Relaxed surfaces of Co2VGe (Fm-3m)

Miller indices refer to the conventional cell with roughly a = 5.7 Å. A slab's termination, or an adsorbate's site, needn't be the most stable one. Unless it was free, the lattice is the bulk crystal's, which may come from another functional.

A (331) slab (32 Co, 16 Ge and 16 V atoms, net moment 30.3 μB), relaxed in r2SCAN:
64
Lattice="4.0472 0 0 0 17.6413 0 0 0 25.0646" pbc="T T F"
V 0 17.537 7.362
Ge 2.024 5.916 7.907
Co 0 7.181 7.902
Ge 0 14.761 7.867
Co 2.024 16.128 7.877
Co 0 4.518 8.365
Co 2.024 13.432 8.396
V 2.024 3.238 8.578
V 0 12.077 8.629
Co 0 1.887 8.971
Ge 2.024 0.525 9.096
Ge 0 9.337 9.054
Co 2.024 10.783 9.051
Co 2.024 7.944 9.574
Co 0 16.667 9.675
V 0 6.532 9.831
V 2.024 15.307 9.903
Co 2.024 5.092 10.24
Co 0 13.943 10.279
Ge 0 3.729 10.582
Ge 2.024 12.555 10.616
Co 2.024 2.321 10.866
Co 0 11.138 10.914
V 0 0.915 11.176
V 2.024 9.738 11.185
Co 0 8.393 11.517
Co 2.024 17.19 11.516
Ge 2.024 6.989 11.835
Ge 0 15.79 11.92
Co 0 5.588 12.203
Co 2.024 14.4 12.241
V 2.024 4.194 12.518
V 0 12.983 12.546
Co 0 2.777 12.823
Co 2.024 11.589 12.862
Ge 2.024 1.387 13.145
Ge 0 10.188 13.229
Co 2.024 8.784 13.548
Co 0 17.628 13.549
V 0 7.439 13.88
V 2.024 16.262 13.889
Co 2.024 6.039 14.151
Co 0 14.856 14.198
Ge 0 4.622 14.448
Ge 2.024 13.448 14.483
Co 2.024 3.234 14.786
Co 0 12.085 14.825
V 0 1.87 15.161
V 2.024 10.645 15.233
Co 2.024 0.51 15.39
Co 0 9.233 15.49
Co 0 6.394 16.014
Ge 2.024 7.84 16.011
Ge 0 16.652 15.969
Co 2.024 15.29 16.093
V 2.024 5.1 16.436
V 0 13.939 16.487
Co 0 3.745 16.668
Co 2.024 12.659 16.7
Co 0 1.05 17.187
Ge 2.024 2.416 17.197
Co 2.024 9.996 17.162
Ge 0 11.261 17.158
V 2.024 17.282 17.702

A (111) slab (16 Co, 8 Ge and 8 V atoms, net moment 17.2 μB), relaxed in r2SCAN:
32
Lattice="4.0472 0 0 0 7.0099 0 0 0 27.778" pbc="T T F"
Ge 0 2.251 7.462
Co 0 4.587 8.238
Co 2.024 1.202 8.304
V 2.024 3.503 8.765
V 0 0.026 8.892
Co 2.024 5.879 9.63
Co 0 2.337 9.899
Ge 2.024 1.155 10.625
Ge 0 4.7 10.586
Co 0 0.01 11.398
Co 2.024 3.492 11.409
V 2.024 5.831 12.182
V 0 2.349 12.261
Co 2.024 1.173 13.074
Co 0 4.67 13.07
Ge 2.024 3.524 13.896
Ge 0 6.991 13.882
Co 0 2.332 14.704
Co 2.024 5.845 14.708
V 2.024 1.156 15.517
V 0 4.684 15.596
Co 0 0.013 16.369
Co 2.024 3.495 16.38
Ge 0 2.349 17.153
Ge 2.024 5.815 17.192
Co 2.024 1.168 17.879
Co 0 4.636 18.148
V 2.024 3.479 18.886
V 0 0.002 19.013
Co 0 2.303 19.474
Co 2.024 5.928 19.54
Ge 2.024 1.254 20.316

A (211) slab (18 Co, 9 Ge and 9 V atoms, net moment 19 μB), relaxed in r2SCAN:
36
Lattice="4.0472 0 0 0 9.9135 0 0 0 23.9066" pbc="T T F"
Ge 0 5.025 7.326
V 0 0.085 7.356
Co 0 7.428 7.435
Co 0 2.635 7.568
Ge 2.024 1.643 8.33
V 2.024 6.59 8.285
Co 2.024 9.11 8.441
Co 2.024 4.196 8.492
V 0 3.307 9.578
Ge 0 8.271 9.621
Co 0 0.833 9.682
Co 0 5.788 9.686
Co 2.024 2.466 10.771
Ge 2.024 4.946 10.793
Co 2.024 7.405 10.766
V 2.024 9.905 10.752
Co 0 9.081 11.933
Ge 0 1.652 11.953
Co 0 4.137 11.974
V 0 6.609 11.953
Co 2.024 0.838 13.135
Co 2.024 5.813 13.141
Ge 2.024 8.272 13.114
V 2.024 3.313 13.155
Co 0 2.471 14.225
Co 0 7.43 14.221
Ge 0 4.947 14.286
V 0 9.911 14.328
Co 2.024 9.022 15.415
Co 2.024 4.108 15.466
Ge 2.024 1.662 15.577
V 2.024 6.628 15.622
Co 0 0.669 16.339
Co 0 5.79 16.472
V 0 3.219 16.551
Ge 0 8.193 16.58
